Relaxed surfaces of PoMgAsGa (R3m)

Miller indices refer to the conventional cell with roughly a = 4.3 Å, c = 22.2 Å. A slab's termination, or an adsorbate's site, needn't be the most stable one. Unless it was free, the lattice is the bulk crystal's, which may come from another functional.

A (11-20) slab (7 As, 7 Ga, 7 Mg and 7 Po atoms), relaxed in r2SCAN:
28
Lattice="7.3715 0 0 2.4572 7.3973 0 0 0 27.0877" pbc="T T F"
Po 2.524 7.298 6.555
As 4.943 4.041 7.267
Mg 5.183 1.458 7.375
Ga 2.759 4.891 7.889
Mg 1.145 1.213 8.927
Po 6.107 7.369 9.135
As 8.503 3.849 9.425
Ga 6.052 4.57 9.387
Po 7.36 0.004 11.265
Mg 4.832 1.285 11.34
As 4.856 3.907 11.489
Ga 2.406 4.594 11.494
Po 3.662 0.003 13.544
Mg 1.139 1.247 13.544
As 8.517 3.89 13.544
Ga 6.076 4.626 13.544
As 4.856 3.907 15.599
Ga 2.406 4.594 15.593
Mg 4.832 1.285 15.748
Po 7.36 0.004 15.823
As 8.503 3.849 17.663
Ga 6.052 4.57 17.7
Po 6.107 7.369 17.953
Mg 1.145 1.213 18.161
Ga 2.759 4.891 19.199
Mg 5.183 1.458 19.713
As 4.943 4.041 19.82
Po 2.524 7.298 20.533

A (01-18) slab (7 As, 7 Ga, 7 Mg and 7 Po atoms), relaxed in r2SCAN with the first 12 atoms held:
28
Lattice="4.2559 0 0 0 12.3013 0 0 0 27.9285" pbc="T T F"
Ga 2.128 1.802 11.597
Po 0 6.411 11.593
As 0 0.397 11.774
Mg 2.128 8.183 11.903
Po 2.128 3.467 13.809
Ga 0 11.158 13.814
As 2.128 9.753 13.99
Mg 0 5.238 14.119
Po 0 0.522 16.026
Ga 2.128 8.213 16.03
As 0 6.809 16.206
Mg 2.128 2.293 16.336
Po 0 0.24 6.718
As 0 6.018 7.449
Mg 2.128 1.751 7.571
Ga 2.128 7.157 8.073
Po 2.128 9.54 9.357
Mg 0 11.465 9.377
Ga 0 4.619 9.498
As 2.128 3.3 9.625
As 2.128 4.034 18.201
Ga 0 5.345 18.269
Po 2.128 9.796 18.372
Mg 0 11.693 18.65
Ga 2.128 2.199 19.816
Mg 2.128 7.746 20.227
As 0 1.174 20.542
Po 0 6.153 20.94

A (01-15) slab (6 As, 6 Ga, 6 Mg and 6 Po atoms), relaxed in r2SCAN with the first 11 atoms held:
24
Lattice="4.2559 0 0 2.128 9.6154 0 0 0 30.1664" pbc="T T F"
As 2.128 6.356 11.664
Mg 4.256 1.991 12.831
Po 2.128 0.197 12.937
Ga 2.128 5.327 14.004
As 4.256 4.001 14.5
Mg 4.256 9.252 15.667
Po 2.128 7.457 15.773
Ga 4.256 2.973 16.84
As 2.128 1.646 17.335
Mg 2.128 6.898 18.502
Po 4.256 5.103 18.609
Po 2.128 5.27 6.729
Mg 4.256 6.884 7.36
As 4.256 8.808 9.071
Ga 4.256 0.375 9.265
Mg 2.128 4.734 9.553
Po 4.256 2.909 10.069
Ga 4.256 7.616 11.339
Ga 2.128 0.816 19.732
As 2.128 9.093 19.884
Mg 4.256 4.362 21.413
Ga 2.128 7.555 21.799
Po 2.128 2.423 21.927
As 4.256 6.677 22.664

A (01-12) slab (10 As, 10 Ga, 10 Mg and 10 Po atoms), relaxed in r2SCAN with the first 20 atoms held:
40
Lattice="7.7948 0 0 0 8.5118 0 0 0 31.809" pbc="T T F"
Po 4.309 2.128 11.531
Po 4.309 6.384 11.531
As 0.626 0 11.602
As 0.626 4.256 11.602
Ga 0.52 0 14.156
Ga 0.52 4.256 14.156
Mg 4.78 2.128 14.276
Mg 4.78 6.384 14.276
Po 3.147 0 15.028
Po 3.147 4.256 15.028
As 7.259 2.128 15.1
As 7.259 6.384 15.1
Ga 7.153 2.128 17.653
Ga 7.153 6.384 17.653
Mg 3.618 0 17.774
Mg 3.618 4.256 17.774
Po 1.985 2.128 18.526
Po 1.985 6.384 18.526
As 6.097 0 18.598
As 6.097 4.256 18.598
Po 5.523 0.001 7.641
Po 5.539 4.256 7.63
Mg 7.342 2.167 7.734
Mg 7.341 6.345 7.734
Ga 2.52 0 8.217
As 2.045 2.296 8.297
As 2.043 6.216 8.298
Mg 5.94 0 10.542
Mg 5.931 4.256 10.479
Ga 1.657 2.128 10.721
Ga 1.659 6.384 10.722
Ga 5.837 4.435 21.013
Ga 5.836 8.332 21.013
Mg 2.478 6.381 21.279
Mg 2.105 2.127 21.417
As 4.831 2.127 21.726
As 4.881 6.383 22.177
Po 0.554 4.368 22.583
Po 0.554 8.398 22.582
Ga 6.857 2.127 23.008
